Relaxed point defects in Hg3Mo8Se16 (P-3m1)

Each is one defect in a periodic cell, named by the atoms that it adds and removes. Nearby atoms may have rearranged, and its site needn't be the most stable one. Unless it was free, the lattice is the bulk crystal's, which may come from another functional.

One Se vacancy (Hg9Mo24Se47), relaxed in r2SCAN+rVV10:
80
Lattice="-9.9047 -5.7185 0 19.8095 0 0 9.9047 5.7185 15.9664" pbc="T T T"
Hg 8.215 -2.766 0.027
Hg 9.805 -0.013 0.027
Se -3.241 -3.904 3.015
Se -0.043 -3.894 3.025
Se -6.576 -3.828 3.008
Se 3.288 -3.836 3
Se 6.652 -3.734 3.025
Se 9.869 -3.736 3.021
Se 1.653 -0.953 2.987
Se 5.062 -0.96 3.015
Se 11.472 -0.961 3.021
Se 14.858 -0.955 2.987
Se 18.173 -0.929 3
Mo -3.288 -1.921 4.636
Mo 3.321 -1.911 4.636
Mo 0.002 -1.919 4.652
Mo 6.685 -1.868 4.723
Mo 9.839 -1.868 4.719
Mo 13.203 -1.91 4.652
Mo 4.994 0.929 4.674
Mo 8.262 0.863 4.723
Mo 11.529 0.929 4.677
Mo 14.869 0.958 4.652
Mo 18.166 0.988 4.677
Mo 21.462 0.958 4.652
Se -1.647 -0.956 6.302
Se 1.663 -0.96 6.298
Se 4.971 -0.98 6.331
Se 11.548 -0.979 6.336
Se 14.869 -0.96 6.298
Se 3.313 1.899 6.307
Se 6.635 1.904 6.331
Se 9.887 1.901 6.337
Se 13.21 1.904 6.302
Se 16.503 1.924 6.337
Se 19.828 1.925 6.336
Se 8.263 -0.958 6.423
Se -0.001 -1.908 9.591
Se 3.3 -1.907 9.586
Se 6.602 -1.91 9.593
Se 9.905 -1.906 9.59
Se 13.205 -1.909 9.591
Se 16.507 -1.904 9.586
Se 1.653 0.955 9.591
Se 4.948 0.956 9.59
Se 8.256 0.956 9.593
Se 11.552 0.955 9.592
Se 14.858 0.955 9.591
Se 18.155 0.956 9.592
Mo 1.65 -0.953 11.247
Mo 4.951 -0.953 11.246
Mo 8.252 -0.952 11.248
Mo 11.555 -0.952 11.249
Mo 14.856 -0.953 11.247
Mo 18.158 -0.951 11.248
Mo 6.602 1.908 11.246
Mo 13.204 1.906 11.248
Mo 19.809 1.907 11.249
Mo 3.301 1.907 11.26
Mo 9.904 1.907 11.261
Mo 16.507 1.906 11.261
Se 1.645 0.95 12.912
Se 11.558 0.949 12.914
Se 4.957 0.95 12.91
Se 8.247 0.952 12.912
Se 14.85 0.95 12.911
Se 18.163 0.952 12.914
Se 9.904 3.82 12.911
Se 13.205 3.812 12.905
Se 16.505 3.819 12.912
Se 19.808 3.813 12.908
Se 23.111 3.819 12.912
Se 26.412 3.813 12.905
Hg 16.487 0.021 15.943
Hg 4.986 2.846 15.946
Hg 11.527 2.867 15.943
Hg 13.234 5.696 15.946
Hg 14.821 2.821 15.954
Hg 21.477 2.849 15.956
Hg 8.269 2.909 15.954
